Relaxed surfaces of LiCl (P63mc)

Miller indices refer to the conventional cell with roughly a = 3.9 Å, c = 6.2 Å. A slab's termination, or an adsorbate's site, needn't be the most stable one. Unless it was free, the lattice is the bulk crystal's, which may come from another functional.

A (10-10) slab (10 Cl and 10 Li atoms), relaxed in r2SCAN:
20
Lattice="3.8941 0 0 0 6.2286 0 0 0 28.6739" pbc="T T F"
Cl 1.947 2.398 6.996
Li 1.947 0.194 7.389
Li 0 3.068 8.062
Cl 0 5.473 8.184
Cl 0 2.345 10.375
Li 0 6.211 10.454
Li 1.947 3.077 11.496
Cl 1.947 5.458 11.546
Cl 1.947 2.35 13.757
Li 1.947 6.207 13.797
Li 0 3.093 14.877
Cl 0 5.464 14.917
Cl 0 2.344 17.128
Li 0 6.191 17.178
Li 1.947 3.097 18.22
Cl 1.947 5.459 18.299
Cl 1.947 2.359 20.489
Li 1.947 6.182 20.612
Li 0 3.308 21.285
Cl 0 5.512 21.678

A (11-20) slab (14 Cl and 14 Li atoms), relaxed in r2SCAN:
28
Lattice="6.2286 0 0 0 6.7449 0 0 0 25.7424" pbc="T T F"
Cl 5.488 2.198 6.99
Cl 2.374 4.547 6.99
Li 3.249 2.467 7.293
Li 0.135 4.278 7.293
Li 6.193 1.116 8.926
Li 3.078 5.629 8.926
Cl 2.348 1.141 8.984
Cl 5.462 5.604 8.984
Cl 5.466 2.241 10.911
Li 3.091 2.254 10.939
Cl 2.352 4.504 10.911
Li 6.206 4.491 10.939
Cl 2.344 1.124 12.871
Li 6.198 1.127 12.871
Li 3.083 5.618 12.871
Cl 5.459 5.621 12.871
Cl 5.466 2.241 14.831
Li 3.091 2.254 14.803
Cl 2.352 4.504 14.831
Li 6.206 4.491 14.803
Cl 2.348 1.141 16.759
Li 6.193 1.116 16.817
Li 3.078 5.629 16.817
Cl 5.462 5.604 16.759
Li 3.249 2.467 18.45
Li 0.135 4.278 18.45
Cl 5.488 2.198 18.752
Cl 2.374 4.547 18.752

A (21-30) slab (18 Cl and 18 Li atoms), relaxed in r2SCAN:
36
Lattice="6.2286 0 0 0 10.3029 0 0 0 24.6822" pbc="T T F"
Cl 2.379 8.086 6.971
Li 0.152 7.874 7.335
Cl 5.489 5.784 7.437
Li 3.252 6.118 7.697
Cl 2.369 1.507 8.268
Li 0.146 1.366 8.627
Li 3.051 9.613 8.604
Cl 5.461 9.536 8.705
Li 6.194 5.114 9.545
Cl 2.344 5.143 9.607
Li 3.073 2.906 9.97
Cl 5.455 2.924 10.065
Cl 2.339 8.828 10.786
Li 6.195 8.809 10.866
Li 3.074 6.633 11.297
Cl 5.452 6.603 11.259
Cl 2.339 2.215 12.139
Li 6.194 2.216 12.206
Li 3.08 10.295 12.477
Cl 5.454 10.296 12.543
Cl 2.337 5.907 13.423
Li 6.189 5.878 13.385
Li 3.081 3.702 13.816
Cl 5.453 3.683 13.896
Cl 2.341 9.586 14.617
Li 6.187 9.605 14.712
Li 3.08 7.397 15.137
Cl 5.459 7.368 15.075
Cl 2.347 2.975 15.977
Li 3.26 0.842 16.055
Li 6.166 2.898 16.078
Cl 5.483 0.701 16.414
Li 0.138 6.392 16.985
Cl 2.375 6.727 17.245
Li 3.266 4.637 17.347
Cl 5.494 4.425 17.711

A (20-21) slab (14 Cl and 14 Li atoms), relaxed in r2SCAN with the first 10 atoms held:
28
Lattice="3.8941 0 0 1.9471 12.9057 0 0 0 25.7247" pbc="T T F"
Cl 3.894 1.116 10.905
Cl 3.894 10.722 11.177
Li 3.894 4.837 11.913
Li 1.947 1.537 12.184
Cl 3.894 7.128 12.533
Cl 1.947 3.828 12.804
Li 3.894 10.849 13.541
Li 1.947 7.549 13.812
Cl 1.947 0.234 14.161
Cl 1.947 9.84 14.432
Li 3.894 12.799 7.39
Cl 1.947 2.158 7.6
Cl 1.947 11.73 7.878
Li 3.894 2.36 8.807
Li 1.947 5.718 8.942
Cl 1.947 7.936 9.282
Cl 3.894 4.66 9.594
Li 1.947 11.706 10.173
Li 3.894 8.469 10.37
Li 1.947 3.883 15.159
Li 3.894 0.894 15.322
Cl 1.947 6.36 15.919
Cl 3.894 3.049 16.119
Li 1.947 9.981 16.674
Li 3.894 7.06 16.808
Cl 1.947 12.281 17.464
Cl 3.894 9.205 17.836
Li 3.894 11.521 18.235
